Relaxed structures from a DFT study of these cases:
- solid Ta(C5H10N)5 (C5H10N has SMILES C1CC[N-]CC1); molecular crystal, 4 formula units per primitive cell
- gaseous Ta(C5H10N)5 (C5H10N has SMILES C1CC[N-]CC1); 4 formula units per primitive cell

They can include metastable forms, forms that only their symmetry keeps from distorting, and reference structures, such as a clean host or a free molecule. Many lattices were held, and may come from another functional.

The crystal (Ta(C5H10N)5), relaxed in rev-vdW-DF2 with the lattice free:
{"group": "P2_1/c", "cell": {"a": 15.434, "b": 10.092, "c": 17.719, "beta": 107.1}, "sites": [["C", "4e", 0.0072, 0.5946, 0.1739], ["C", "4e", 0.0237, 0.0601, 0.4145], ["C", "4e", 0.0275, 0.7426, 0.1862], ["C", "4e", 0.0533, 0.1771, 0.8632], ["C", "4e", 0.0786, 0.2209, 0.9498], ["C", "4e", 0.1097, 0.1177, 0.1463], ["C", "4e", 0.1275, 0.2349, 0.6353], ["C", "4e", 0.1626, 0.7262, 0.9958], ["C", "4e", 0.1927, 0.0529, 0.2037], ["C", "4e", 0.1946, 0.6096, 0.8881], ["C", "4e", 0.1979, 0.6419, 0.3877], ["C", "4e", 0.204, 0.6452, 0.4754], ["C", "4e", 0.2408, 0.7323, 0.8665], ["C", "4e", 0.277, 0.0795, 0.1773], ["C", "4e", 0.2837, 0.5424, 0.2061], ["C", "4e", 0.2882, 0.2291, 0.1683], ["C", "4e", 0.3081, 0.2174, 0.9472], ["C", "4e", 0.3519, 0.6544, 0.1203], ["C", "4e", 0.375, 0.5277, 0.2705], ["C", "4e", 0.3778, 0.1176, 0.9947], ["C", "4e", 0.4075, 0.0987, 0.4977], ["C", "4e", 0.4415, 0.6358, 0.2632], ["C", "4e", 0.4472, 0.6414, 0.1785], ["C", "4e", 0.4743, 0.1718, 0.0119], ["C", "4e", 0.4813, 0.1896, 0.5482], ["H", "4e", 0.0195, 0.2001, 0.9721], ["H", "4e", 0.0344, 0.5785, 0.0615], ["H", "4e", 0.038, 0.0701, 0.8592], ["H", "4e", 0.0397, 0.5458, 0.9228], ["H", "4e", 0.0438, 0.7305, 0.7492], ["H", "4e", 0.0472, 0.0675, 0.3], ["H", "4e", 0.0499, 0.109, 0.1682], ["H", "4e", 0.0675, 0.5345, 0.204], ["H", "4e", 0.0691, 0.1897, 0.5916], ["H", "4e", 0.088, 0.7331, 0.6673], ["H", "4e", 0.088, 0.7314, 0.9658], ["H", "4e", 0.0929, 0.0664, 0.0887], ["H", "4e", 0.1119, 0.1926, 0.8402], ["H", "4e", 0.1226, 0.6108, 0.8507], ["H", "4e", 0.1258, 0.6376, 0.352], ["H", "4e", 0.1335, 0.1847, 0.693], ["H", "4e", 0.1356, 0.1621, 0.9865], ["H", "4e", 0.1681, 0.56, 0.4915], ["H", "4e", 0.1707, 0.7212, 0.0598], ["H", "4e", 0.1819, 0.5544, 0.7091], ["H", "4e", 0.2033, 0.0962, 0.2632], ["H", "4e", 0.2251, 0.5183, 0.8731], ["H", "4e", 0.2304, 0.552, 0.3729], ["H", "4e", 0.2349, 0.7293, 0.8029], ["H", "4e", 0.2366, 0.0361, 0.7115], ["H", "4e", 0.2391, 0.179, 0.9373], ["H", "4e", 0.2527, 0.6382, 0.216], ["H", "4e", 0.2703, 0.0294, 0.1203], ["H", "4e", 0.2757, 0.6381, 0.5111], ["H", "4e", 0.2992, 0.2262, 0.7279], ["H", "4e", 0.314, 0.7302, 0.8989], ["H", "4e", 0.3182, 0.2314, 0.8879], ["H", "4e", 0.322, 0.7491, 0.1339], ["H", "4e", 0.3384, 0.0394, 0.2207], ["H", "4e", 0.3492, 0.2489, 0.6503], ["H", "4e", 0.3548, 0.6629, 0.0592], ["H", "4e", 0.3627, 0.0969, 0.0508], ["H", "4e", 0.3637, 0.5308, 0.3293], ["H", "4e", 0.3705, 0.0231, 0.9622], ["H", "4e", 0.404, 0.0705, 0.7645], ["H", "4e", 0.4119, 0.5001, 0.0249], ["H", "4e", 0.4172, 0.733, 0.278], ["H", "4e", 0.4177, 0.0853, 0.4385], ["H", "4e", 0.4511, 0.6468, 0.945], ["H", "4e", 0.4725, 0.195, 0.6077], ["H", "4e", 0.4769, 0.6042, 0.4484], ["H", "4e", 0.4795, 0.55, 0.165], ["H", "4e", 0.4895, 0.7261, 0.1709], ["H", "4e", 0.491, 0.1191, 0.1943], ["H", "4e", 0.493, 0.1765, 0.9561], ["N", "4e", 0.1023, 0.1378, 0.4589], ["N", "4e", 0.1999, 0.6057, 0.972], ["N", "4e", 0.209, 0.2108, 0.6114], ["N", "4e", 0.2937, 0.5423, 0.1265], ["N", "4e", 0.3173, 0.1543, 0.4873], ["Ta", "4e", 0.2251, 0.0723, 0.5309]]}

A free molecule (25 C, 50 H, 5 N and 1 Ta atoms), relaxed in rev-vdW-DF2:
81
pbc="F F F"
H -0.74 -1.897 -2.651
H -2.445 -1.399 -2.636
H -3.482 -0.728 -0.539
H -2.5 -0.678 0.943
H -1.905 2.32 -2.555
H -2.308 0.63 -2.18
H -0.756 3.681 -0.964
H -0.179 2.971 0.557
H 3.659 0.868 -0.345
H 2.689 0.368 1.06
H 0.905 2.644 -1.967
H 2.608 2.161 -2.126
H 1.424 -1.457 2.869
H 0.517 -2.304 1.594
H 1.005 0.962 3.226
H -0.17 1.791 2.18
H 1.988 -1.41 -3.195
H 2.419 0.093 -2.35
H 0.9 -3.197 -2.024
H 0.402 -2.971 -0.335
H -2.34 -3.826 -2.855
H -1.336 -3.977 -1.399
H -2.363 -3.189 0.915
H -4.054 -2.632 0.936
H -4.297 2.134 -2.015
H -3.93 1.368 -0.453
H -2.565 2.761 1.339
H -2.143 4.447 0.941
H 4.256 2.221 1.638
H 2.569 2.761 1.811
H 2.52 4.536 -1.582
H 1.526 4.235 -0.142
H -0.352 -2.845 3.882
H -1.591 -2.069 2.871
H -2.041 0.532 3.217
H -1.101 1.381 4.466
H 4.402 -1.38 -2.737
H 4.115 -1.116 -1.002
H 2.825 -2.986 0.357
H 2.372 -4.481 -0.502
H -4.234 -2.959 -1.517
H -3.683 -4.476 -0.781
H -4.397 3.764 -0.046
H -3.216 4.239 -1.281
H 3.88 4.509 0.58
H 4.416 3.292 -0.592
H 0.12 -0.701 5.032
H -1.621 -1.022 5.13
H 4.58 -3.522 -1.351
H 3.338 -3.614 -2.612
N -1.434 -1.236 -0.785
N -1.162 1.608 -0.71
N 1.614 1.437 -0.405
N 0.144 -0.237 1.717
N 1.334 -1.288 -1.19
C -1.66 -1.933 -2.048
C -2.664 -1.245 0.013
C -2.208 1.628 -1.735
C -1.015 2.958 -0.156
C 2.849 1.193 0.347
C 1.832 2.489 -1.393
C 0.434 -1.519 2.36
C 0.03 0.842 2.698
C 2.333 -0.994 -2.219
C 1.203 -2.742 -1.052
C -2.139 -3.381 -1.865
C -3.138 -2.67 0.321
C -3.564 2.105 -1.19
C -2.307 3.444 0.508
C 3.334 2.453 1.076
C 2.323 3.808 -0.776
C -0.634 -1.896 3.394
C -1.063 0.558 3.733
C 3.709 -1.602 -1.906
C 2.523 -3.394 -0.626
C -3.388 -3.433 -0.982
C -3.443 3.472 -0.516
C 3.577 3.579 0.07
C -0.805 -0.781 4.429
C 3.608 -3.108 -1.666
Ta 0.093 0.05 -0.252

A free molecule (25 C, 50 H, 5 N and 1 Ta atoms), relaxed in rev-vdW-DF2:
81
pbc="F F F"
H -2.165 1.005 -2.296
H -1.661 2.712 -2.288
H -0.892 3.713 -0.111
H -0.752 2.635 1.294
H 2.174 2.5 -1.961
H 0.511 2.936 -1.506
H 3.411 0.925 -0.657
H 2.666 0.157 0.761
H 0.589 -3.176 -1.749
H 0.507 -2.83 -0.01
H 1.847 0.211 -2.556
H 1.315 -1.323 -3.284
H -0.478 0.77 3.536
H 0.694 1.501 2.408
H -1.374 -1.463 3.043
H -0.873 -2.285 1.547
H -2.543 -1.259 -2.703
H -0.869 -1.849 -2.595
H -3.67 -0.462 -0.714
H -2.816 -0.472 0.845
H -4.091 2.627 -2.342
H -4.155 1.547 -0.933
H -3.251 2.438 1.38
H -2.727 4.138 1.48
H 2.147 4.756 -0.963
H 1.376 4.133 0.513
H 2.73 2.36 1.973
H 4.35 1.887 1.415
H 2.461 -4.268 -0.569
H 3.012 -2.7 0.074
H 3.745 -1.228 -3.373
H 3.864 -0.883 -1.634
H 1.801 0.647 4.49
H 2.407 -0.171 3.032
H 1.431 -2.576 2.449
H 0.234 -3.283 3.561
H -2.518 -3.717 -2.87
H -1.661 -3.852 -1.318
H -2.888 -2.978 0.868
H -4.519 -2.295 0.696
H -3.168 4.456 -0.944
H -4.642 3.849 -0.169
H 3.823 4.334 0.917
H 4.167 3.389 -0.543
H 4.334 -3.287 -1.984
H 2.828 -3.485 -2.898
H 0.321 -1.272 5.007
H 1.972 -1.879 4.787
H -4.093 -4.218 -0.924
H -4.479 -2.696 -1.748
N -1.375 1.669 -0.469
N 1.397 1.478 -0.284
N 1.098 -1.187 -1.183
N -0.072 -0.359 1.798
N -1.656 -1.127 -0.79
C -2.155 1.918 -1.677
C -1.364 2.843 0.402
C 1.498 2.688 -1.091
C 2.729 1.106 0.204
C 1.092 -2.625 -0.92
C 1.839 -0.88 -2.403
C 0.378 0.549 2.859
C -0.512 -1.641 2.36
C -1.828 -1.826 -2.058
C -2.943 -1.035 -0.095
C -3.593 2.379 -1.388
C -2.781 3.261 0.812
C 2.074 3.874 -0.303
C 3.351 2.209 1.072
C 2.511 -3.187 -0.784
C 3.277 -1.426 -2.393
C 1.522 -0.054 3.684
C 0.608 -2.331 3.145
C -2.391 -3.244 -1.881
C -3.55 -2.418 0.183
C -3.608 3.576 -0.436
C 3.441 3.517 0.283
C 3.298 -2.921 -2.069
C 1.123 -1.415 4.258
C -3.718 -3.2 -1.121
Ta -0.12 0.088 -0.147
